Relaxed structures: I-42d SiO2(100) on P-3m1 Ba3MgNb2O9(11-20)

2 cells of SiO2(100) on 1 of Ba3MgNb2O9(11-20), with [001] along [0001]; the film is strained by +2.1% and −3.1% in the plane and +1.2% along its normal. The learned potential PET-MAD placed the film on the substrate, for up to three pairs of terminations. DFT then relaxed up to 6 Å on each side of the interface, with the rest of the substrate held and the rest of the film rigid, and the same atoms of each slab alone.

The interface (21 Ba, 7 Mg, 14 Nb, 127 O and 32 Si atoms), relaxed in r2SCAN+rVV10:
201
Lattice="7.0718 0 0 0 9.9798 0 0 0 53.76" pbc="T T F"
O 4.806 4.136 6.92
O 2.356 5.951 6.999
O 0.17 2.381 7.207
Ba 2.38 3.408 7.927
Nb 5.79 3.184 8.095
O 4.673 1.572 8.193
O 2.204 8.438 8.209
O 0.069 5.145 8.329
Ba 4.766 6.402 8.255
Ba 0.015 0.077 8.402
Nb 1.397 6.604 8.383
Mg 3.486 9.957 8.575
O 7.027 7.564 9.629
O 2.245 0.911 9.715
O 4.799 4.097 9.654
O 4.769 9.073 9.715
O 2.428 5.938 9.763
O 6.997 2.426 9.871
Ba 7.038 4.958 11.126
Nb 1.239 1.742 11.161
Ba 4.705 1.726 11.164
O 2.304 3.313 11.176
Mg 3.589 4.96 11.158
O 4.804 6.685 11.185
Nb 5.828 8.313 11.171
O 0.001 9.942 11.177
Ba 2.358 8.35 11.254
O 2.307 0.854 12.575
O 0 2.495 12.614
O 0 7.485 12.614
O 4.765 9.126 12.575
O 4.765 4.136 12.653
O 2.307 5.844 12.653
Ba 0 0 14.054
Mg 3.536 0 14.054
O 4.765 1.708 14.054
Ba 2.356 3.327 14.054
Nb 5.804 3.327 14.054
O 0 4.99 14.054
Nb 1.267 6.653 14.054
Ba 4.716 6.653 14.054
O 2.307 8.271 14.054
O 2.307 0.854 15.533
O 0 2.495 15.494
O 4.765 4.136 15.455
O 2.307 5.844 15.455
O 0 7.485 15.494
O 4.765 9.126 15.533
O 0 0 16.935
Nb 1.267 1.663 16.935
Ba 4.716 1.663 16.935
O 2.307 3.282 16.935
Ba 0 4.99 16.935
Mg 3.536 4.99 16.935
O 4.765 6.698 16.935
Ba 2.356 8.316 16.935
Nb 5.804 8.316 16.935
O 2.307 0.854 18.336
O 4.765 9.126 18.336
O 0 2.495 18.375
O 4.765 4.136 18.414
O 2.307 5.844 18.414
O 0 7.485 18.375
Ba 0 0 19.816
Mg 3.536 0 19.816
O 4.765 1.708 19.816
Ba 2.356 3.327 19.816
Nb 5.804 3.327 19.816
O 0 4.99 19.816
Nb 1.267 6.653 19.816
Ba 4.716 6.653 19.816
O 2.307 8.271 19.816
O 4.765 4.136 21.217
O 2.307 5.844 21.217
O 2.307 0.854 21.295
O 0 2.495 21.256
O 0 7.485 21.256
O 4.765 9.126 21.295
Nb 1.26 1.706 22.703
Ba 4.719 1.699 22.696
O 2.334 3.282 22.691
Mg 3.558 4.987 22.706
Ba 7.054 4.966 22.692
O 4.779 6.711 22.708
Ba 2.359 8.34 22.658
Nb 5.798 8.338 22.695
O 7.062 9.951 22.701
O 2.301 0.822 24.073
O 0.067 2.465 24.108
O 4.806 4.13 24.108
O 0.048 7.478 24.136
O 2.358 5.813 24.218
O 4.822 9.065 24.206
O 4.82 1.66 25.449
Mg 3.481 0.039 25.451
O 0.032 5.016 25.483
Nb 1.218 6.651 25.456
O 2.335 8.219 25.541
Ba 0.061 0.071 25.59
Nb 5.734 3.339 25.606
Ba 2.365 3.273 25.716
Ba 4.691 6.571 25.727
O 4.695 4.159 26.822
O 2.54 0.787 27.001
O 0.007 2.503 26.987
O 2.322 5.838 27.019
O 6.928 7.527 26.964
O 0.63 9.576 28.343
Si 1.946 0.579 28.46
Si 0.252 2.969 28.518
O 0.64 4.534 28.512
Si 1.837 5.608 28.543
Si 0.206 8.009 28.47
O 1.454 2.013 29.083
O 1.341 7.045 29.13
O 6.054 2.885 29.483
O 2.951 4.948 29.486
O 5.998 7.994 29.455
O 2.9 9.793 29.511
O 5.008 0.855 30.587
O 5.059 5.87 30.587
Si 5.434 2.378 30.866
Si 3.789 4.925 30.852
Si 5.45 7.404 30.856
Si 3.754 9.88 30.866
O 4.234 3.414 31.235
O 4.231 8.388 31.289
O 2.949 0.636 32.061
O 6.475 2.277 32.085
O 2.97 5.617 32.067
O 6.514 7.295 32.051
O 1.169 3.976 32.828
O 1.176 8.963 32.836
Si 2.058 0.228 33.332
Si 0.301 2.722 33.331
Si 2.058 5.218 33.332
Si 0.301 7.712 33.331
O 1.183 1.478 33.86
O 1.183 6.467 33.86
O 6.481 3.252 34.566
O 2.953 4.687 34.564
O 6.481 8.242 34.566
O 2.953 9.677 34.564
O 4.715 1.476 35.278
O 4.715 6.466 35.278
Si 3.837 0.228 35.804
Si 5.594 2.723 35.804
Si 3.837 5.217 35.804
Si 5.594 7.713 35.804
O 4.719 3.972 36.332
O 4.719 8.962 36.332
O 2.945 0.757 37.038
O 6.488 2.192 37.036
O 2.945 5.747 37.038
O 6.488 7.182 37.036
O 1.179 3.971 37.751
O 1.179 8.961 37.751
Si 2.058 0.228 38.276
Si 0.301 2.722 38.276
Si 2.058 5.218 38.276
Si 0.301 7.712 38.276
O 1.183 1.478 38.804
O 1.183 6.467 38.804
O 6.481 3.252 39.51
O 2.953 4.687 39.508
O 6.481 8.242 39.51
O 2.953 9.677 39.508
O 4.715 1.476 40.223
O 4.715 6.466 40.223
Si 3.837 0.228 40.748
Si 5.594 2.723 40.749
Si 3.837 5.217 40.748
Si 5.594 7.713 40.749
O 4.719 3.972 41.277
O 4.719 8.962 41.277
O 2.951 0.743 42
O 6.511 2.198 41.969
O 2.951 5.733 42
O 6.511 7.188 41.969
O 1.104 4.042 42.78
O 1.104 9.031 42.78
Si 2.024 0.285 43.23
Si 2.024 5.275 43.23
Si 0.239 2.76 43.255
Si 0.239 7.75 43.255
O 1.202 1.557 43.765
O 1.202 6.547 43.765
O 6.284 3.233 44.404
O 6.284 8.223 44.404
O 2.97 4.683 44.452
O 2.97 9.673 44.452
Si 4.182 0.022 45.403
O 4.622 1.512 45.391
Si 4.182 5.012 45.403
O 4.622 6.502 45.391
Si 5.831 2.623 45.889
Si 5.831 7.613 45.889
O 4.776 3.899 46.321
O 4.776 8.889 46.321
O 6.875 2.062 46.834
O 6.875 7.052 46.834

The strained slab of I-42d SiO2(100) alone (64 O and 32 Si atoms), relaxed in r2SCAN+rVV10:
96
Lattice="7.0718 0 0 0 9.9798 0 0 0 33.6" pbc="T T F"
O 3.271 0.852 7.029
O 3.694 5.75 7.473
O 1.127 4.439 7.667
Si 2.264 5.603 7.941
O 0.907 9.729 8.013
Si 2.349 0.694 8.217
O 1.39 6.992 8.251
Si 0.631 8.31 8.576
O 1.803 2.086 8.999
Si 1.169 3.529 9.004
O 6.484 8.113 9.544
O 2.845 9.785 9.564
O 6.799 3.433 9.738
O 2.334 4.76 9.668
O 4.885 1.385 10.19
O 4.589 6.397 10.209
Si 3.852 0.243 10.732
Si 5.66 2.723 10.666
Si 3.649 5.159 10.66
Si 5.5 7.617 10.753
O 4.519 3.845 10.933
O 4.654 8.895 11.225
O 3.002 0.759 12.025
O 6.389 2.256 12.031
O 2.968 5.712 12.012
O 6.442 7.156 11.989
O 1.168 3.965 12.687
O 1.154 8.961 12.682
Si 2.04 0.226 13.22
Si 0.283 2.721 13.22
Si 2.04 5.216 13.22
Si 0.283 7.711 13.22
O 1.164 1.476 13.748
O 1.164 6.466 13.748
O 6.463 3.25 14.454
O 2.934 4.686 14.452
O 6.463 8.24 14.454
O 2.934 9.676 14.452
O 4.696 1.474 15.167
O 4.696 6.464 15.167
Si 3.819 0.226 15.692
Si 5.576 2.721 15.692
Si 3.819 5.216 15.692
Si 5.576 7.711 15.692
O 4.7 3.971 16.22
O 4.7 8.961 16.22
O 2.927 0.755 16.926
O 6.47 2.191 16.924
O 2.927 5.745 16.926
O 6.47 7.181 16.924
O 1.161 3.969 17.639
O 1.161 8.959 17.639
Si 2.04 0.226 18.165
Si 0.283 2.721 18.164
Si 2.04 5.216 18.165
Si 0.283 7.711 18.164
O 1.164 1.476 18.693
O 1.164 6.466 18.693
O 6.463 3.25 19.399
O 2.934 4.686 19.397
O 6.463 8.24 19.399
O 2.934 9.676 19.397
O 4.696 1.474 20.111
O 4.696 6.464 20.111
Si 3.819 0.226 20.637
Si 5.576 2.721 20.637
Si 3.819 5.216 20.637
Si 5.576 7.711 20.637
O 4.7 3.971 21.165
O 4.7 8.961 21.165
O 2.933 0.741 21.889
O 6.492 2.196 21.857
O 2.933 5.731 21.889
O 6.492 7.186 21.857
O 1.085 4.04 22.669
O 1.085 9.03 22.669
Si 2.005 0.283 23.119
Si 0.22 2.759 23.144
Si 2.005 5.273 23.119
Si 0.22 7.748 23.144
O 1.184 1.555 23.653
O 1.184 6.545 23.653
O 6.265 3.231 24.292
O 2.951 4.681 24.34
O 6.265 8.221 24.292
O 2.951 9.671 24.34
Si 4.164 0.021 25.291
O 4.604 1.51 25.279
Si 4.164 5.01 25.291
O 4.604 6.5 25.279
Si 5.812 2.622 25.778
Si 5.812 7.611 25.778
O 4.758 3.897 26.209
O 4.758 8.887 26.209
O 6.857 2.061 26.723
O 6.857 7.05 26.723
